Relaxed surfaces of TiO2 (Cmcm)

Miller indices refer to the conventional cell with roughly a = 3.8 Å, b = 10.7 Å, c = 10.0 Å. A slab's termination, or an adsorbate's site, needn't be the most stable one. Unless it was free, the lattice is the bulk crystal's, which may come from another functional.

A (100) slab with H2O added as an adsorbate (2 H, 33 O and 16 Ti atoms), relaxed in r2SCAN+U with the first 12 atoms held:
51
Lattice="9.958 0 0 0 10.7045 0 0 0 20.3853" pbc="T T F"
O 4.972 0.005 5.92
O 9.946 0.002 5.92
O 7.462 1.768 5.886
O 2.482 8.953 5.892
O 0.286 3.071 6.046
O 4.683 3.074 6.045
O 5.262 7.64 6.046
O 9.664 7.635 6.046
Ti 5.703 1.625 6.34
Ti 9.22 1.622 6.339
Ti 0.722 9.09 6.341
Ti 4.243 9.093 6.341
O 5.03 5.339 7.747
Ti 0.66 3.679 7.775
O 2.477 3.712 7.756
Ti 4.303 3.673 7.772
O 9.938 5.377 7.843
Ti 5.661 7.051 7.772
O 7.487 7.117 7.866
Ti 9.307 7.085 7.878
O 5.463 1.987 8.117
O 9.414 1.99 8.107
O 0.523 8.759 8.115
O 4.514 8.763 8.112
O 0.546 3.299 9.747
O 5.329 7.242 9.738
O 4.431 3.379 9.77
O 9.569 7.432 9.914
Ti 0.675 9.016 10.03
O 4.963 0.002 10.1
Ti 5.623 1.691 10.098
O 7.438 1.683 10.093
Ti 9.256 1.671 10.072
O 2.497 9.004 10.094
Ti 4.307 9.003 10.096
O 9.921 10.691 10.055
Ti 0.713 3.663 11.523
Ti 5.631 6.897 11.503
Ti 4.198 3.699 11.555
O 9.638 2.225 11.818
O 5.244 2.267 11.84
O 9.863 5.249 11.842
O 7.407 6.935 11.804
O 4.718 8.421 11.825
Ti 9.212 6.935 11.916
O 0.371 8.587 11.917
O 2.454 3.526 12.046
O 4.871 5.325 12.022
H 0.616 8.957 12.769
O 9.387 7.211 13.74
H 8.994 6.571 14.339

A (100) slab with H2O added as an adsorbate (2 H, 33 O and 16 Ti atoms), relaxed in r2SCAN+U with the first 12 atoms held:
51
Lattice="9.958 0 0 0 10.7045 0 0 0 20.3853" pbc="T T F"
O 4.972 0.005 5.92
O 9.946 0.002 5.92
O 7.462 1.768 5.886
O 2.482 8.953 5.892
O 0.286 3.071 6.046
O 4.683 3.074 6.045
O 5.262 7.64 6.046
O 9.664 7.635 6.046
Ti 5.703 1.625 6.34
Ti 9.22 1.622 6.339
Ti 0.722 9.09 6.341
Ti 4.243 9.093 6.341
Ti 0.667 3.675 7.769
O 2.489 3.691 7.766
Ti 4.308 3.672 7.775
O 5.007 5.35 7.759
O 9.946 5.363 7.791
Ti 5.654 7.054 7.774
O 7.474 7.093 7.825
Ti 9.296 7.067 7.813
O 5.47 1.981 8.118
O 9.431 1.994 8.113
O 0.485 8.744 8.117
O 4.499 8.756 8.115
O 0.536 3.357 9.749
O 4.47 3.394 9.771
O 5.396 7.283 9.754
O 9.525 7.328 9.828
O 4.972 0.006 10.109
O 9.95 0.019 10.079
Ti 5.642 1.695 10.102
O 7.458 1.693 10.105
Ti 9.28 1.697 10.09
Ti 0.668 9.022 10.106
O 2.496 9.011 10.099
Ti 4.303 9.013 10.101
Ti 0.748 3.722 11.52
Ti 5.687 6.951 11.521
Ti 4.247 3.732 11.55
Ti 9.26 7.003 11.655
O 5.266 2.283 11.843
O 9.663 2.293 11.83
O 4.706 8.425 11.838
O 0.304 8.527 11.846
O 0.032 5.341 11.938
O 7.46 7.095 11.875
O 2.494 3.574 12.028
O 4.961 5.347 12.011
O 9.457 7.159 13.924
H 0.073 7.93 14.011
H 9.956 6.407 14.258

A (100) slab with NH3 added as an adsorbate (3 H, 1 N, 32 O and 16 Ti atoms), relaxed in r2SCAN+U with the first 12 atoms held:
52
Lattice="9.958 0 0 0 10.7045 0 0 0 20.3853" pbc="T T F"
O 4.972 0.005 5.92
O 9.946 0.002 5.92
O 7.462 1.768 5.886
O 2.482 8.953 5.892
O 0.286 3.071 6.046
O 4.683 3.074 6.045
O 5.262 7.64 6.046
O 9.664 7.635 6.046
Ti 5.703 1.625 6.34
Ti 9.22 1.622 6.339
Ti 0.722 9.09 6.341
Ti 4.243 9.093 6.341
Ti 0.663 3.679 7.773
O 2.482 3.715 7.753
Ti 4.306 3.675 7.773
O 5.031 5.342 7.753
O 9.937 5.373 7.843
Ti 5.661 7.054 7.776
O 7.488 7.117 7.864
Ti 9.308 7.082 7.88
O 5.464 1.984 8.117
O 9.406 1.997 8.107
O 0.533 8.756 8.114
O 4.496 8.759 8.115
O 0.567 3.287 9.742
O 5.348 7.259 9.743
O 4.439 3.378 9.771
O 9.574 7.424 9.908
Ti 0.665 9 10.026
O 9.913 10.684 10.033
Ti 5.623 1.684 10.098
O 7.439 1.671 10.098
Ti 9.258 1.66 10.066
O 2.484 8.974 10.133
Ti 4.3 8.995 10.104
O 4.949 10.703 10.103
Ti 0.737 3.644 11.514
Ti 5.667 6.917 11.51
Ti 4.223 3.709 11.555
O 9.663 2.208 11.814
O 5.253 2.266 11.84
O 9.875 5.228 11.839
O 7.429 7.037 11.815
O 4.715 8.42 11.832
O 0.313 8.625 11.938
O 4.929 5.324 12.015
Ti 9.242 6.911 11.953
O 2.476 3.542 12.053
H 0.838 8.864 12.705
N 9.469 6.991 13.857
H 9.674 6.181 14.422
H 9.282 7.79 14.448

A (100) slab with NH3 added as an adsorbate (3 H, 1 N, 32 O and 16 Ti atoms), relaxed in r2SCAN+U with the first 12 atoms held:
52
Lattice="9.958 0 0 0 10.7045 0 0 0 20.3853" pbc="T T F"
O 4.972 0.005 5.92
O 9.946 0.002 5.92
O 7.462 1.768 5.886
O 2.482 8.953 5.892
O 0.286 3.071 6.046
O 4.683 3.074 6.045
O 5.262 7.64 6.046
O 9.664 7.635 6.046
Ti 5.703 1.625 6.34
Ti 9.22 1.622 6.339
Ti 0.722 9.09 6.341
Ti 4.243 9.093 6.341
Ti 0.668 3.677 7.769
O 2.49 3.699 7.76
Ti 4.308 3.673 7.774
O 5.013 5.347 7.757
O 9.947 5.364 7.803
Ti 5.657 7.052 7.771
O 7.474 7.093 7.82
Ti 9.297 7.071 7.82
O 5.468 1.981 8.119
O 9.423 1.996 8.113
O 0.496 8.745 8.116
O 4.504 8.759 8.116
O 0.559 3.337 9.746
O 5.393 7.276 9.75
O 4.467 3.395 9.773
O 9.5 7.352 9.827
O 4.967 0.007 10.113
O 9.944 0.016 10.087
Ti 5.641 1.694 10.099
O 7.455 1.686 10.105
Ti 9.279 1.693 10.088
Ti 0.664 9.015 10.11
O 2.498 9.004 10.097
Ti 4.301 9.011 10.098
Ti 0.753 3.717 11.513
Ti 5.681 6.944 11.514
Ti 4.245 3.727 11.552
Ti 9.259 7.006 11.678
O 5.268 2.282 11.845
O 9.651 2.302 11.829
O 4.707 8.419 11.838
O 0.323 8.514 11.848
O 0.041 5.344 11.899
O 7.445 7.095 11.903
O 2.495 3.562 12.04
O 4.959 5.342 12.025
N 9.356 7.13 13.96
H 0.369 7.141 14.248
H 8.943 8.004 14.264
H 8.891 6.369 14.441

A (100) slab (32 O and 16 Ti atoms), relaxed in r2SCAN+U with the first 12 atoms held:
48
Lattice="9.958 0 0 0 10.7045 0 0 0 20.3853" pbc="T T F"
O 4.972 0.005 5.92
O 9.946 0.002 5.92
O 7.462 1.768 5.886
O 2.482 8.953 5.892
O 0.286 3.071 6.046
O 4.683 3.074 6.045
O 5.262 7.64 6.046
O 9.664 7.635 6.046
Ti 5.703 1.625 6.34
Ti 9.22 1.622 6.339
Ti 0.722 9.09 6.341
Ti 4.243 9.093 6.341
Ti 0.663 3.662 7.778
O 2.484 3.661 7.787
Ti 4.303 3.664 7.778
O 4.973 5.356 7.776
O 9.95 5.353 7.774
Ti 9.281 7.047 7.778
Ti 5.642 7.05 7.777
O 7.461 7.054 7.781
O 5.471 1.977 8.117
O 9.452 1.975 8.117
O 0.489 8.736 8.118
O 4.476 8.739 8.117
O 0.486 3.386 9.769
O 4.482 3.389 9.77
O 5.464 7.324 9.768
O 9.458 7.32 9.766
O 4.973 0.003 10.106
O 9.95 0.002 10.106
Ti 5.643 1.696 10.108
O 7.462 1.699 10.105
Ti 9.282 1.695 10.107
Ti 0.663 9.014 10.107
O 2.483 9.012 10.106
Ti 4.302 9.015 10.107
Ti 0.723 3.736 11.546
Ti 4.244 3.737 11.547
Ti 5.699 6.972 11.545
Ti 9.223 6.969 11.544
O 5.261 2.284 11.841
O 9.665 2.282 11.84
O 0.279 8.426 11.837
O 4.685 8.427 11.84
O 2.483 3.588 11.989
O -0.001 5.356 11.974
O 4.965 5.358 11.974
O 7.462 7.106 11.988
